Relaxed structures from a DFT study of CHCHCCH adsorbed on Al-terminated θ-CuAl2(001)

They can include metastable forms and reference structures, such as a clean host or a free molecule. Learned potentials proposed many of the starting structures, and made any amorphous part.

A slab (Al64C4Cu24H3), relaxed in rev-vdW-DF2 with the first 48 atoms held:
95
Lattice="12.0884 0 0 0 12.0884 0 0 0 25" pbc="T T F"
Al 3.979 0.957 6
Al 10.023 0.957 6
Al 0.957 2.065 6
Al 7.001 2.065 6
Al 5.088 3.979 6
Al 11.132 3.979 6
Al 2.065 5.088 6
Al 8.11 5.088 6
Al 3.979 7.001 6
Al 10.023 7.001 6
Al 0.957 8.11 6
Al 7.001 8.11 6
Al 5.088 10.023 6
Al 11.132 10.023 6
Al 2.065 11.132 6
Al 8.11 11.132 6
Cu 0 0 7.218
Cu 6.044 0 7.218
Cu 3.022 3.022 7.218
Cu 9.066 3.022 7.218
Cu 0 6.044 7.218
Cu 6.044 6.044 7.218
Cu 3.022 9.066 7.218
Cu 9.066 9.066 7.218
Al 2.065 0.957 8.435
Al 8.11 0.957 8.435
Al 5.088 2.065 8.435
Al 11.132 2.065 8.435
Al 0.957 3.979 8.435
Al 7.001 3.979 8.435
Al 3.979 5.088 8.435
Al 10.023 5.088 8.435
Al 2.065 7.001 8.435
Al 8.11 7.001 8.435
Al 5.088 8.11 8.435
Al 11.132 8.11 8.435
Al 0.957 10.023 8.435
Al 7.001 10.023 8.435
Al 3.979 11.132 8.435
Al 10.023 11.132 8.435
Cu 0 0 9.653
Cu 6.044 0 9.653
Cu 3.022 3.022 9.653
Cu 9.066 3.022 9.653
Cu 0 6.044 9.653
Cu 6.044 6.044 9.653
Cu 3.022 9.066 9.653
Cu 9.066 9.066 9.653
Al 6.985 2.062 10.791
Al 5.099 3.956 10.756
Al 11.151 3.957 10.798
Al 2.063 5.13 10.838
Al 3.979 7.016 10.83
Al 10.005 6.964 10.806
Al 0.992 8.098 10.838
Al 6.987 8.132 10.806
Al 11.18 10.015 10.826
Al 2.086 11.152 10.764
Al 8.141 11.165 10.792
Al 3.959 1 10.871
Al 10.059 0.985 10.86
Al 0.983 2.07 10.88
Al 8.096 5.058 10.883
Al 5.073 10.056 10.858
Cu 3.004 3.075 11.995
Cu 6.06 6.017 12.148
Cu 0.021 6.051 12.111
Cu 9.088 9.072 12.113
Cu 0.07 0.045 12.19
Cu 5.969 0.068 12.18
Cu 9.023 3.01 12.177
Cu 3.052 9.052 12.161
Al 3.955 5.126 13.049
Al 3.713 11.309 13.032
Al 8.14 0.873 13.1
Al 11.23 2.215 13.095
Al 6.671 3.658 13.069
Al 10.057 5.077 13.14
Al 8.197 6.946 13.09
Al 5.229 8.2 13.073
Al 11.173 8.153 13.086
Al 0.982 10.03 13.14
Al 7.037 10.091 13.124
Al 10.04 11.149 13.109
Al 0.994 4.08 13.286
Al 1.883 7.193 13.36
Al 1.932 1.284 13.546
Al 4.581 2.016 13.63
C 2.396 4.535 14.642
C 2.828 5.936 14.575
C 2.966 2.114 15.097
C 2.975 3.517 15.425
H 3.518 6.302 15.36
H 3.218 1.452 15.94
H 3.572 3.824 16.303

A slab (Al64C4Cu24H3), relaxed in rev-vdW-DF2 with the first 48 atoms held:
95
Lattice="12.0884 0 0 0 12.0884 0 0 0 25" pbc="T T F"
Al 3.979 0.957 6
Al 10.023 0.957 6
Al 0.957 2.065 6
Al 7.001 2.065 6
Al 5.088 3.979 6
Al 11.132 3.979 6
Al 2.065 5.088 6
Al 8.11 5.088 6
Al 3.979 7.001 6
Al 10.023 7.001 6
Al 0.957 8.11 6
Al 7.001 8.11 6
Al 5.088 10.023 6
Al 11.132 10.023 6
Al 2.065 11.132 6
Al 8.11 11.132 6
Cu 0 0 7.218
Cu 6.044 0 7.218
Cu 3.022 3.022 7.218
Cu 9.066 3.022 7.218
Cu 0 6.044 7.218
Cu 6.044 6.044 7.218
Cu 3.022 9.066 7.218
Cu 9.066 9.066 7.218
Al 2.065 0.957 8.435
Al 8.11 0.957 8.435
Al 5.088 2.065 8.435
Al 11.132 2.065 8.435
Al 0.957 3.979 8.435
Al 7.001 3.979 8.435
Al 3.979 5.088 8.435
Al 10.023 5.088 8.435
Al 2.065 7.001 8.435
Al 8.11 7.001 8.435
Al 5.088 8.11 8.435
Al 11.132 8.11 8.435
Al 0.957 10.023 8.435
Al 7.001 10.023 8.435
Al 3.979 11.132 8.435
Al 10.023 11.132 8.435
Cu 0 0 9.653
Cu 6.044 0 9.653
Cu 3.022 3.022 9.653
Cu 9.066 3.022 9.653
Cu 0 6.044 9.653
Cu 6.044 6.044 9.653
Cu 3.022 9.066 9.653
Cu 9.066 9.066 9.653
Al 3.983 0.936 10.815
Al 10.022 0.967 10.821
Al 0.959 2.07 10.834
Al 6.991 2.057 10.832
Al 5.11 3.954 10.817
Al 11.13 3.981 10.845
Al 2.073 5.096 10.821
Al 8.117 5.107 10.815
Al 3.969 6.995 10.773
Al 10.009 6.995 10.81
Al 0.951 8.122 10.819
Al 11.156 10.011 10.811
Al 2.088 11.147 10.812
Al 8.135 11.157 10.783
Al 6.994 8.103 10.895
Al 5.061 10.024 10.928
Cu 0.006 0.012 12.116
Cu 3.037 3.024 12.122
Cu 9.059 3.05 12.139
Cu 6.063 6.048 12.115
Cu 12.085 6.041 12.127
Cu 3.01 9.097 12.121
Cu 9.105 9.069 12.082
Cu 6.04 12.026 12.163
Al 2.184 0.857 13.046
Al 8.143 0.925 13.113
Al 5.101 2.036 13.14
Al 11.159 2.102 13.114
Al 0.933 3.942 13.109
Al 6.941 3.936 13.107
Al 3.96 5.126 13.089
Al 9.888 5.246 13.07
Al 2.085 6.988 13.106
Al 11.165 8.135 13.114
Al 7.043 9.942 13.079
Al 0.93 10.017 13.121
Al 10.009 11.16 13.099
Al 4.919 7.987 13.163
Al 8.052 7.093 13.374
Al 3.99 11.066 13.462
C 6.028 8.835 14.655
C 7.303 8.283 14.797
C 4.441 10.607 15.337
H 7.865 8.526 15.72
C 5.365 9.671 15.66
H 4.003 11.18 16.166
H 5.677 9.5 16.703

A slab (Al64C4Cu24H3), relaxed in rev-vdW-DF2 with the first 48 atoms held:
95
Lattice="12.0884 0 0 0 12.0884 0 0 0 25" pbc="T T F"
Al 3.979 0.957 6
Al 10.023 0.957 6
Al 0.957 2.065 6
Al 7.001 2.065 6
Al 5.088 3.979 6
Al 11.132 3.979 6
Al 2.065 5.088 6
Al 8.11 5.088 6
Al 3.979 7.001 6
Al 10.023 7.001 6
Al 0.957 8.11 6
Al 7.001 8.11 6
Al 5.088 10.023 6
Al 11.132 10.023 6
Al 2.065 11.132 6
Al 8.11 11.132 6
Cu 0 0 7.218
Cu 6.044 0 7.218
Cu 3.022 3.022 7.218
Cu 9.066 3.022 7.218
Cu 0 6.044 7.218
Cu 6.044 6.044 7.218
Cu 3.022 9.066 7.218
Cu 9.066 9.066 7.218
Al 2.065 0.957 8.435
Al 8.11 0.957 8.435
Al 5.088 2.065 8.435
Al 11.132 2.065 8.435
Al 0.957 3.979 8.435
Al 7.001 3.979 8.435
Al 3.979 5.088 8.435
Al 10.023 5.088 8.435
Al 2.065 7.001 8.435
Al 8.11 7.001 8.435
Al 5.088 8.11 8.435
Al 11.132 8.11 8.435
Al 0.957 10.023 8.435
Al 7.001 10.023 8.435
Al 3.979 11.132 8.435
Al 10.023 11.132 8.435
Cu 0 0 9.653
Cu 6.044 0 9.653
Cu 3.022 3.022 9.653
Cu 9.066 3.022 9.653
Cu 0 6.044 9.653
Cu 6.044 6.044 9.653
Cu 3.022 9.066 9.653
Cu 9.066 9.066 9.653
Al 3.965 0.948 10.797
Al 10.005 0.918 10.756
Al 0.933 2.036 10.812
Al 5.073 3.947 10.813
Al 11.208 3.985 10.759
Al 2.067 5.085 10.804
Al 3.971 6.957 10.834
Al 9.981 6.993 10.79
Al 0.94 8.103 10.824
Al 7.019 8.097 10.835
Al 5.116 9.995 10.81
Al 2.089 11.104 10.819
Al 8.101 11.143 10.786
Al 7.022 2.087 10.911
Al 8.078 5.056 10.9
Al 11.114 9.999 10.856
Cu 9.285 3.016 12.035
Cu 6.052 0.055 12.143
Cu 2.888 2.992 12.101
Cu 6.03 6.01 12.149
Cu 12.054 6.032 12.128
Cu 3.042 9.009 12.125
Cu 0.017 11.969 12.119
Cu 9.049 9.113 12.153
Al 2.148 0.798 13.043
Al 9.75 11.365 13.044
Al 0.882 3.998 13.095
Al 9.961 5.224 13.146
Al 2.161 6.864 13.079
Al 8.096 7.027 13.149
Al 5.163 8.147 13.097
Al 11.097 8.104 13.14
Al 0.935 9.874 13.11
Al 6.966 10.053 13.129
Al 4.028 11.071 13.138
Al 11.127 1.762 13.187
Al 4.875 2.034 13.168
Al 3.997 4.937 13.212
Al 6.726 3.946 13.325
Al 7.886 1.219 13.459
C 9.485 3.331 14.061
C 8.087 3.03 14.473
C 11.966 3.024 14.525
C 10.591 3.169 14.936
H 0.554 2.707 15.329
H 7.904 2.995 15.565
H 10.346 3.015 16

A slab (Al64C4Cu24H3), relaxed in rev-vdW-DF2 with the first 48 atoms held:
95
Lattice="12.0884 0 0 0 12.0884 0 0 0 25" pbc="T T F"
Al 3.979 0.957 6
Al 10.023 0.957 6
Al 0.957 2.065 6
Al 7.001 2.065 6
Al 5.088 3.979 6
Al 11.132 3.979 6
Al 2.065 5.088 6
Al 8.11 5.088 6
Al 3.979 7.001 6
Al 10.023 7.001 6
Al 0.957 8.11 6
Al 7.001 8.11 6
Al 5.088 10.023 6
Al 11.132 10.023 6
Al 2.065 11.132 6
Al 8.11 11.132 6
Cu 0 0 7.218
Cu 6.044 0 7.218
Cu 3.022 3.022 7.218
Cu 9.066 3.022 7.218
Cu 0 6.044 7.218
Cu 6.044 6.044 7.218
Cu 3.022 9.066 7.218
Cu 9.066 9.066 7.218
Al 2.065 0.957 8.435
Al 8.11 0.957 8.435
Al 5.088 2.065 8.435
Al 11.132 2.065 8.435
Al 0.957 3.979 8.435
Al 7.001 3.979 8.435
Al 3.979 5.088 8.435
Al 10.023 5.088 8.435
Al 2.065 7.001 8.435
Al 8.11 7.001 8.435
Al 5.088 8.11 8.435
Al 11.132 8.11 8.435
Al 0.957 10.023 8.435
Al 7.001 10.023 8.435
Al 3.979 11.132 8.435
Al 10.023 11.132 8.435
Cu 0 0 9.653
Cu 6.044 0 9.653
Cu 3.022 3.022 9.653
Cu 9.066 3.022 9.653
Cu 0 6.044 9.653
Cu 6.044 6.044 9.653
Cu 3.022 9.066 9.653
Cu 9.066 9.066 9.653
Al 5.182 3.9 10.717
Al 4.004 0.934 10.832
Al 9.999 0.94 10.814
Al 0.91 2.065 10.806
Al 2.045 5.113 10.775
Al 8.116 5.1 10.805
Al 10.018 7.001 10.842
Al 6.97 8.149 10.765
Al 5.079 10.044 10.808
Al 11.153 9.986 10.818
Al 2.084 11.146 10.798
Al 7.019 2.048 10.886
Al 11.122 3.988 10.85
Al 3.972 7.045 10.879
Al 0.985 8.081 10.873
Al 8.077 11.124 10.896
Cu 6.04 6.114 12.035
Cu 2.954 2.907 12.057
Cu 3.021 9.097 12.088
Cu 0.002 12.07 12.108
Cu 6.052 0.069 12.23
Cu 9.02 3.063 12.162
Cu 0.078 6.062 12.225
Cu 9.009 9.063 12.155
Al 3.877 4.999 12.695
Al 2.107 0.846 13.114
Al 8.242 0.894 13.124
Al 11.097 2.036 13.14
Al 0.88 3.865 13.092
Al 9.975 5.187 13.118
Al 8.036 7.023 13.144
Al 11.149 8.166 13.129
Al 6.711 9.777 13.084
Al 0.957 10.03 13.124
Al 10.048 11.108 13.133
Al 5.046 2.244 13.202
Al 4.003 11.101 13.184
Al 7.136 4.289 13.32
Al 1.965 7.3 13.51
Al 4.79 7.897 13.501
C 4.124 5.522 14.532
C 5.748 3.563 14.648
C 3.521 6.833 14.793
C 4.954 4.665 15.24
H 6.256 2.961 15.421
H 3.495 7.21 15.833
H 5.121 4.839 16.318

A slab (Al64C4Cu24H3), relaxed in rev-vdW-DF2 with the first 48 atoms held:
95
Lattice="12.0884 0 0 0 12.0884 0 0 0 25" pbc="T T F"
Al 3.979 0.957 6
Al 10.023 0.957 6
Al 0.957 2.065 6
Al 7.001 2.065 6
Al 5.088 3.979 6
Al 11.132 3.979 6
Al 2.065 5.088 6
Al 8.11 5.088 6
Al 3.979 7.001 6
Al 10.023 7.001 6
Al 0.957 8.11 6
Al 7.001 8.11 6
Al 5.088 10.023 6
Al 11.132 10.023 6
Al 2.065 11.132 6
Al 8.11 11.132 6
Cu 0 0 7.218
Cu 6.044 0 7.218
Cu 3.022 3.022 7.218
Cu 9.066 3.022 7.218
Cu 0 6.044 7.218
Cu 6.044 6.044 7.218
Cu 3.022 9.066 7.218
Cu 9.066 9.066 7.218
Al 2.065 0.957 8.435
Al 8.11 0.957 8.435
Al 5.088 2.065 8.435
Al 11.132 2.065 8.435
Al 0.957 3.979 8.435
Al 7.001 3.979 8.435
Al 3.979 5.088 8.435
Al 10.023 5.088 8.435
Al 2.065 7.001 8.435
Al 8.11 7.001 8.435
Al 5.088 8.11 8.435
Al 11.132 8.11 8.435
Al 0.957 10.023 8.435
Al 7.001 10.023 8.435
Al 3.979 11.132 8.435
Al 10.023 11.132 8.435
Cu 0 0 9.653
Cu 6.044 0 9.653
Cu 3.022 3.022 9.653
Cu 9.066 3.022 9.653
Cu 0 6.044 9.653
Cu 6.044 6.044 9.653
Cu 3.022 9.066 9.653
Cu 9.066 9.066 9.653
Al 3.951 0.928 10.771
Al 6.988 2.072 10.836
Al 11.134 3.947 10.81
Al 5.095 3.974 10.815
Al 8.098 5.08 10.847
Al 2.139 5.168 10.755
Al 9.979 6.99 10.797
Al 0.986 8.123 10.827
Al 6.98 8.126 10.817
Al 11.155 10.009 10.82
Al 2.058 11.122 10.815
Al 8.118 11.157 10.811
Al 10.035 0.967 10.851
Al 0.974 2.015 10.891
Al 3.993 7.028 10.875
Al 5.063 10.036 10.887
Cu 3.033 2.977 12.039
Cu 12.038 6.121 12.041
Cu 5.991 0.009 12.144
Cu 9.076 9.073 12.111
Cu -0.001 12.065 12.113
Cu 9.107 3.009 12.188
Cu 6.004 6.027 12.162
Cu 3.037 9.037 12.204
Al 0.895 4.036 12.813
Al 8.112 0.911 13.122
Al 5.027 2.071 13.141
Al 6.944 3.898 13.124
Al 9.965 5.173 13.094
Al 8.101 7.009 13.127
Al 5.21 8.195 13.12
Al 11.16 8.158 13.115
Al 7.035 10.056 13.137
Al 9.995 11.157 13.107
Al 3.729 11.367 13.078
Al 3.997 4.963 13.219
Al 0.952 10.017 13.157
Al 11.188 2.003 13.29
Al 1.919 7.045 13.303
Al 1.844 1.174 13.472
C 1.693 4.438 14.54
C 2.593 5.586 14.587
C 0.599 2.223 14.782
C 1.285 3.402 15.354
H 0.203 1.537 15.556
H 3.021 5.914 15.551
H 1.538 3.357 16.428
